Relaxed structures: In0.25Ga0.75As/Ge0.90625Sn0.09375 on Ge(110)

Each layer is strained to the substrate's lattice, and an alloy is one quasirandom cell.

A superlattice of the two layers (As32Ga24Ge58In8Sn6), relaxed in r2SCAN:
128
Lattice="7.9903 0 0 0 11.3 0 0 0 32.8569" pbc="T T T"
In 7.945 0.062 0.973
As 6.017 4.138 0.962
As 1.974 4.201 1.006
Ga 7.965 5.61 0.997
Ga 4.05 11.277 0.973
Ga 4.019 5.519 1.122
As 5.938 9.732 1.123
As 2.072 9.912 1.059
As 4.016 1.109 3.148
As 7.907 6.852 3.132
In 2.008 8.371 3.149
In 2.018 2.722 3.158
In 5.987 2.744 3.173
As 4.082 6.835 3.189
Ga 5.986 8.336 3.174
As 7.988 1.18 3.294
As 5.993 9.729 5.23
As 2.016 4.224 5.281
As 5.983 4.22 5.305
Ga 4.007 5.601 5.287
Ga 7.986 5.592 5.252
As 2.006 9.808 5.321
Ga 4.018 11.17 5.256
Ga 7.977 11.154 5.299
As 7.984 1.397 7.191
Ga 2.02 2.758 7.232
Ga 5.983 2.761 7.237
As 4.016 1.319 7.257
As 0.006 6.992 7.268
As 3.996 6.973 7.286
Ga 2.014 8.364 7.263
Ga 5.983 8.357 7.257
As 1.997 4.191 9.219
As 5.996 4.172 9.216
As 2.084 9.757 9.225
Ga 4.008 5.566 9.289
Ga 7.979 5.576 9.272
As 5.913 9.666 9.309
Ga 4.021 11.178 9.269
In 7.969 11.217 9.32
As 3.996 1.129 11.372
In 2.027 2.782 11.402
In 5.966 2.782 11.413
As 4.078 6.825 11.404
As 7.907 6.858 11.378
Ga 5.975 8.33 11.371
In 2.013 8.368 11.404
As 0.002 1.229 11.539
As 5.991 9.734 13.404
Ga 4.009 5.591 13.515
Ga 7.971 5.59 13.492
Ga 4.016 11.174 13.47
Ga 7.964 11.17 13.532
As 2.002 4.228 13.554
As 5.984 4.196 13.587
As 1.996 9.829 13.551
As 4.007 1.363 15.456
As 7.976 1.361 15.49
Ga 1.996 2.782 15.527
As 3.996 7.065 15.468
As 7.987 7.052 15.478
Ga 5.993 8.476 15.494
Ga 5.991 2.801 15.58
Ga 1.995 8.463 15.554
Ge 5.988 9.93 17.445
Ge 0.003 0.025 17.548
Ge 3.987 0.039 17.541
Ge 1.998 4.266 17.457
Ge 5.985 4.299 17.497
Ge 0.014 5.679 17.521
Ge 3.975 5.69 17.492
Ge 1.997 9.92 17.488
Ge 5.989 8.5 19.424
Ge 0.006 1.555 19.463
Ge 3.983 1.555 19.495
Ge 5.999 2.929 19.505
Ge 1.986 2.962 19.509
Ge 0.015 7.133 19.511
Ge 3.971 7.133 19.467
Ge 1.992 8.592 19.527
Ge 4.011 5.645 21.413
Ge 1.975 10.108 21.446
Ge 3.933 0.214 21.541
Ge 0.053 0.254 21.509
Ge 6.007 4.265 21.538
Sn 6.009 9.986 21.549
Ge 1.976 4.307 21.56
Ge 7.965 5.731 21.551
Ge 0.013 1.542 23.603
Ge 3.977 1.531 23.622
Ge 5.986 2.939 23.619
Ge 1.998 2.964 23.634
Sn 4.057 7.048 23.578
Ge 7.934 7.062 23.624
Sn 1.919 8.685 23.589
Ge 6.081 8.582 23.714
Ge 4.01 0.135 25.67
Ge 7.978 0.155 25.651
Ge 1.98 4.311 25.679
Ge 6 4.301 25.683
Ge 0 5.725 25.673
Ge 3.985 5.66 25.738
Ge 6.011 10.001 25.689
Ge 1.985 10.082 25.747
Ge 7.983 1.547 27.642
Ge 5.997 8.523 27.643
Ge 3.997 1.554 27.683
Ge 1.977 2.931 27.684
Ge 6.007 2.921 27.685
Ge 0.013 7.142 27.687
Ge 3.976 7.159 27.659
Ge 1.988 8.608 27.692
Ge 4 5.693 29.607
Ge 1.981 10.105 29.634
Ge 0.058 0.246 29.674
Ge 3.929 0.223 29.734
Ge 1.99 4.329 29.709
Ge 5.993 4.323 29.673
Ge 7.975 5.752 29.737
Sn 6.003 9.995 29.79
Ge 0.014 1.569 31.723
Ge 5.971 2.906 31.689
Sn 1.936 8.59 31.719
Ge 3.992 1.473 31.847
Ge 2.026 2.936 31.757
Sn 4.049 6.937 31.856
Ge 7.934 7.001 31.857
Ge 6.056 8.482 31.898
